Relaxed structures from a DFT study of a free-standing (111) film of 5 cation layers cut from non-polar orthorhombic (Pbcn) HfO2; indexed on a 4.9 × 5.7 × 5.2 Å cell, at -1.5% biaxial strain, bare

They can include metastable forms, forms that only their symmetry keeps from distorting, and reference structures, such as a clean host or a free molecule. Many lattices were held, and may come from another functional. Learned potentials proposed many of the starting structures, and made any amorphous part.

A bulk crystal (HfO2), relaxed in r2SCAN+rVV10 with the lattice of the film's plane held:
{"group": "P-1", "cell": {"a": 4.885, "b": 5.174, "c": 5.656, "alpha": 89.15, "beta": 89.02, "gamma": 88.79}, "sites": [["Hf", "2i", 0.0055, 0.2494, 0.185], ["Hf", "2i", 0.4998, 0.7525, 0.3183], ["O", "2i", 0.2262, 0.4255, 0.8973], ["O", "2i", 0.2291, 0.923, 0.0961], ["O", "2i", 0.2689, 0.9303, 0.5992], ["O", "2i", 0.2737, 0.4282, 0.3962]]}

A film (20 Hf and 40 O atoms), relaxed in r2SCAN+rVV10:
60
Lattice="7.0406 0 0 -3.308 6.6303 0 0 0 27.6" pbc="T T F"
O 0.65 2.225 7
O 2.887 0.322 7.243
O 4.786 2.843 7.201
O 2.979 6.146 7.474
Hf 1.006 0.528 7.938
Hf 4.593 0.881 7.99
Hf -0.448 3.408 8.183
Hf 3.368 4.117 8.238
O -1.836 5.019 8.593
O 1.372 4.161 8.692
O -0.642 1.624 9.121
O 3.577 2.346 9.281
O 0.961 6.582 9.764
O 1.494 0.612 9.985
O 3.247 4.923 10.171
O -0.49 3.826 10.418
Hf 1.31 4.853 10.76
Hf -1.951 5.287 10.862
Hf 3.269 1.355 11.022
Hf -0.022 1.788 11.123
O 1.804 2.806 11.454
O 5.111 1.656 11.733
O -0.211 6.013 11.887
O 0.413 0.112 12.179
O 4.588 4.253 12.556
O 1.906 5.015 12.826
O -0.127 2.777 13.052
O 3.17 1.599 13.287
Hf 5.009 2.598 13.676
Hf 1.728 3.072 13.725
Hf 3.675 5.712 13.875
Hf 0.394 6.186 13.924
O 5.542 0.554 14.313
O -1.511 6.006 14.548
O 3.497 3.768 14.774
O 0.815 4.531 15.044
O 1.258 2.041 15.421
O 5.614 2.77 15.713
O 3.6 0.497 15.867
O 3.599 5.977 16.147
Hf 1.693 0.365 16.477
Hf 5.442 0.798 16.578
Hf 0.315 3.497 16.738
Hf 4.094 3.93 16.84
O -1.147 4.958 17.182
O 2.157 3.86 17.429
O 0.177 1.541 17.615
O 4.443 2.202 17.836
O 1.827 6.437 18.319
O 2.312 0.529 18.479
O 4.032 4.622 18.908
O 0.199 3.764 19.007
Hf 2.035 4.666 19.362
Hf -1.189 5.375 19.417
Hf 4.118 1.272 19.61
Hf 0.665 1.625 19.663
O 2.424 2.638 20.127
O 5.824 1.831 20.358
O 0.618 5.94 20.399
O -2.287 6.558 20.6
